Relaxed structures from a DFT study of the Σ3 (110)/(114)[1-10] asymmetric tilt grain boundary in fcc Ag

They can include metastable forms and reference structures, such as a clean host or a free molecule. Learned potentials proposed many of the starting structures, and made any amorphous part.

One form of the boundary (Ag56), relaxed in r2SCAN:
56
Lattice="2.9027 0 0 0 12.3151 -0.0014 0 5.8097 27.422" pbc="T T T"
Ag 1.451 6.158 0
Ag 1.451 10.221 0.031
Ag 0 4.16 1.438
Ag 0 12.26 1.417
Ag 0 8.199 1.499
Ag 1.451 2.025 2.797
Ag 1.451 6.26 2.975
Ag 1.451 10.157 2.991
Ag 0 12.241 4.238
Ag 0 4.052 4.256
Ag 0 8.399 4.769
Ag 1.451 1.879 5.639
Ag 1.451 6.042 5.762
Ag 1.451 10.89 6.256
Ag 0 3.815 7.077
Ag 1.451 8.325 7.37
Ag 0 13.07 7.81
Ag 1.451 5.722 8.555
Ag 0 10.406 8.786
Ag 1.451 2.847 9.34
Ag 0 7.757 9.874
Ag 1.451 12.456 10.272
Ag 0 4.921 10.862
Ag 1.451 9.778 11.288
Ag 0 14.511 11.757
Ag 1.451 7.009 12.268
Ag 0 11.806 12.733
Ag 1.451 4.26 13.247
Ag 0 9.061 13.711
Ag 1.451 13.862 14.175
Ag 0 6.316 14.689
Ag 1.451 11.113 15.155
Ag 0 3.611 15.665
Ag 1.451 8.344 16.135
Ag 0 13.201 16.561
Ag 1.451 5.665 17.151
Ag 0 10.364 17.548
Ag 1.451 15.275 18.083
Ag 0 7.715 18.637
Ag 1.451 12.4 18.868
Ag 0 5.052 19.613
Ag 1.451 9.797 20.053
Ag 0 14.307 20.346
Ag 1.451 7.231 21.166
Ag 1.451 12.079 21.661
Ag 1.451 16.243 21.783
Ag 0 9.722 22.654
Ag 0 5.88 23.185
Ag 0 14.069 23.167
Ag 1.451 7.964 24.432
Ag 1.451 11.862 24.448
Ag 1.451 16.097 24.626
Ag 0 9.922 25.924
Ag 0 5.861 26.005
Ag 0 13.962 25.985
Ag 1.451 7.901 27.391

The cleaved cell (Ag10), relaxed in r2SCAN:
10
Lattice="2.9027 0 0 0 4.1051 0 0 0 27.5135" pbc="T T F"
Ag 1.457 2.055 7.34
Ag 0.005 0.003 8.646
Ag 1.457 2.055 10.155
Ag 0.005 0.003 11.583
Ag 1.457 2.055 13.038
Ag 0.005 0.003 14.476
Ag 1.457 2.055 15.93
Ag 0.005 0.003 17.358
Ag 1.457 2.055 18.868
Ag 0.005 0.003 20.174
